Relaxed crystal structures

MgZn2P2 (P-3m1), relaxed in HSE06:
{"group": "P-3m1", "cell": {"a": 3.946, "c": 6.484}, "sites": [["Mg", "1a", 0, 0, 0], ["Zn", "2d", "1/3", "2/3", 0.3661], ["P", "2d", "1/3", "2/3", 0.7577]]}

ThCu2P2 (P-3m1), relaxed in HSE06:
{"group": "P-3m1", "cell": {"a": 4.034, "c": 6.47}, "sites": [["Th", "1a", 0, 0, 0], ["Cu", "2d", "1/3", "2/3", 0.3639], ["P", "2d", "1/3", "2/3", 0.7365]]}

Rb2PdP2 (Cmcm), relaxed in HSE06:
{"group": "Cmcm", "cell": {"a": 6.647, "b": 14.466, "c": 6.106}, "sites": [["Rb", "4c", 0, 0.2129, 0.25], ["Rb", "4c", 0, 0.5788, 0.25], ["Pd", "4a", 0, 0, 0], ["P", "8g", 0.1622, 0.8951, 0.25]]}
